Relaxed structures: P63/mmc NiSb(10-10) on I4/mmm Hf3Te2(001)

4 cells of NiSb(10-10) on 6 of Hf3Te2(001), with [0001] along [1-10]; the film is strained by +2.0% and −0.3% in the plane and −0.7% along its normal. The learned potential PET-MAD placed the film on the substrate, for up to three pairs of terminations. DFT then relaxed up to 6 Å on each side of the interface, with the rest of the substrate held and the rest of the film rigid, and the same atoms of each slab alone.

The interface (36 Hf, 32 Ni, 32 Sb and 24 Te atoms), relaxed in r2SCAN+rVV10:
124
Lattice="3.6801 3.6801 0 -11.0402 11.0402 0 0 0 43.2" pbc="T T F"
Te -1.835 1.838 6.516
Te -5.515 5.519 6.516
Te -1.835 5.519 6.516
Te -9.195 9.198 6.516
Te -5.515 9.198 6.516
Te -9.195 12.879 6.516
Hf -3.678 3.678 7.838
Hf 0.002 3.678 7.838
Hf -7.358 7.358 7.838
Hf -3.678 7.358 7.838
Hf -11.038 11.038 7.838
Hf -7.358 11.038 7.838
Hf -1.838 1.838 9.521
Hf -5.518 5.518 9.521
Hf -1.838 5.518 9.521
Hf -9.198 9.198 9.521
Hf -5.518 9.198 9.521
Hf -9.198 12.878 9.521
Hf 0 0 11.222
Hf -3.68 3.68 11.222
Hf 0 3.68 11.222
Hf -7.36 7.36 11.222
Hf -3.68 7.36 11.222
Hf -7.36 11.04 11.222
Te -1.84 1.84 12.536
Te 1.84 1.84 12.536
Te -5.52 5.52 12.536
Te -1.84 5.52 12.536
Te -9.2 9.2 12.536
Te -5.52 9.2 12.536
Te 0 0 15.62
Te -3.68 3.68 15.62
Te 0 3.68 15.62
Te -7.36 7.36 15.62
Te -3.68 7.36 15.62
Te -7.36 11.04 15.62
Hf -1.84 1.84 16.934
Hf 1.84 1.84 16.934
Hf -5.52 5.52 16.934
Hf -1.84 5.52 16.934
Hf -9.2 9.2 16.934
Hf -5.52 9.2 16.934
Hf -3.663 3.697 18.641
Hf -0.018 3.662 18.641
Hf 3.68 3.679 18.645
Hf -7.342 7.378 18.641
Hf -3.679 7.361 18.646
Hf -7.377 11.024 18.641
Hf -1.823 5.537 20.347
Hf 1.822 5.501 20.346
Hf -5.501 9.218 20.346
Hf -5.537 12.863 20.346
Hf 1.84 1.839 20.355
Hf -5.519 5.521 20.355
Te -3.654 3.698 21.668
Te -0.028 3.659 21.668
Te 3.676 3.675 21.684
Te -7.339 7.388 21.667
Te -3.675 7.364 21.685
Te -7.378 11.014 21.669
Sb 1.394 4.226 24.821
Sb -1.44 6.896 24.82
Sb -4.212 9.66 24.822
Sb -6.882 12.493 24.819
Ni 1.861 1.924 25.915
Ni -0.91 4.658 25.947
Ni -1.911 9.194 25.916
Ni -6.447 10.192 25.95
Ni -4.645 11.964 25.948
Ni 3.647 3.708 25.967
Ni 0.862 6.46 25.951
Ni -3.695 7.407 25.968
Sb -0.47 2.349 26.863
Sb -3.259 5.088 26.863
Sb -6.016 7.844 26.863
Sb -8.754 10.632 26.863
Sb 2.732 2.793 28.123
Sb -0.025 5.557 28.129
Sb -2.779 8.322 28.123
Sb -5.544 11.078 28.129
Ni -1.396 1.423 29.199
Ni 0.43 3.251 29.199
Ni -4.158 4.183 29.2
Ni -2.332 6.011 29.199
Ni -6.919 6.943 29.2
Ni -5.09 8.769 29.199
Ni -9.678 9.706 29.199
Ni -7.85 11.531 29.2
Sb 0.896 0.957 30.304
Sb -1.864 3.717 30.304
Sb -4.624 6.477 30.304
Sb -7.384 9.237 30.304
Sb 1.356 4.177 31.43
Sb -1.404 6.937 31.43
Sb -4.164 9.697 31.43
Sb -6.924 12.457 31.43
Ni -0.031 0.031 32.541
Ni 1.824 1.884 32.543
Ni -2.792 2.791 32.541
Ni -0.936 4.644 32.543
Ni -5.551 5.551 32.541
Ni -3.696 7.404 32.543
Ni -6.456 10.165 32.543
Ni -4.632 11.991 32.541
Sb -0.484 2.336 33.596
Sb -3.244 5.096 33.596
Sb -6.004 7.856 33.596
Sb -8.764 10.616 33.596
Sb 2.737 2.796 34.882
Sb -0.023 5.556 34.882
Sb -2.783 8.317 34.882
Sb -5.544 11.077 34.882
Ni -1.375 1.444 35.782
Ni 0.408 3.227 35.782
Ni -4.136 4.204 35.782
Ni -2.352 5.987 35.782
Ni -6.896 6.964 35.782
Ni -5.112 8.747 35.782
Ni -9.656 9.724 35.782
Ni -7.872 11.507 35.782
Sb 0.897 0.954 36.936
Sb -1.863 3.714 36.936
Sb -4.623 6.474 36.936
Sb -7.383 9.234 36.936

The strained slab of P63/mmc NiSb(10-10) alone (32 Ni and 32 Sb atoms), relaxed in r2SCAN+rVV10:
64
Lattice="3.6801 3.6801 0 -11.0402 11.0402 0 0 0 25.6" pbc="T T F"
Sb 1.359 4.176 6.709
Sb -1.402 6.937 6.709
Sb -4.162 9.697 6.709
Sb -6.921 12.457 6.709
Ni 1.851 1.909 7.871
Ni 3.626 3.684 7.871
Ni -0.909 4.669 7.871
Ni 0.866 6.444 7.871
Ni -3.669 7.429 7.871
Ni -1.894 9.204 7.871
Ni -6.429 10.189 7.871
Ni -4.654 11.964 7.871
Sb -0.482 2.337 8.773
Sb -3.242 5.097 8.773
Sb -6.002 7.857 8.773
Sb -8.762 10.617 8.773
Sb 2.738 2.797 10.055
Sb -0.022 5.557 10.055
Sb -2.782 8.317 10.055
Sb -5.542 11.077 10.055
Ni -1.394 1.424 11.126
Ni 0.431 3.25 11.127
Ni -4.154 4.184 11.126
Ni -2.329 6.01 11.127
Ni -6.914 6.944 11.126
Ni -5.089 8.77 11.127
Ni -9.675 9.704 11.126
Ni -7.849 11.53 11.127
Sb 0.898 0.957 12.236
Sb -1.862 3.717 12.236
Sb -4.622 6.477 12.236
Sb -7.382 9.237 12.236
Sb 1.358 4.177 13.363
Sb -1.402 6.937 13.363
Sb -4.162 9.697 13.363
Sb -6.922 12.457 13.363
Ni -0.029 0.031 14.474
Ni 1.826 1.884 14.475
Ni -2.79 2.791 14.474
Ni -0.934 4.644 14.475
Ni -5.55 5.551 14.474
Ni -3.694 7.404 14.475
Ni -8.31 8.311 14.474
Ni -6.454 10.164 14.475
Sb -0.482 2.336 15.529
Sb -3.242 5.096 15.529
Sb -6.002 7.856 15.529
Sb -8.762 10.616 15.529
Sb 2.739 2.796 16.815
Sb -0.021 5.556 16.815
Sb -2.781 8.316 16.815
Sb -5.541 11.076 16.815
Ni -1.373 1.444 17.715
Ni 0.41 3.227 17.715
Ni -4.134 4.204 17.715
Ni -2.35 5.987 17.715
Ni -6.894 6.964 17.715
Ni -5.11 8.747 17.715
Ni -9.654 9.724 17.715
Ni -7.87 11.507 17.715
Sb 0.899 0.954 18.869
Sb -1.861 3.714 18.869
Sb -4.621 6.474 18.869
Sb -7.381 9.234 18.869
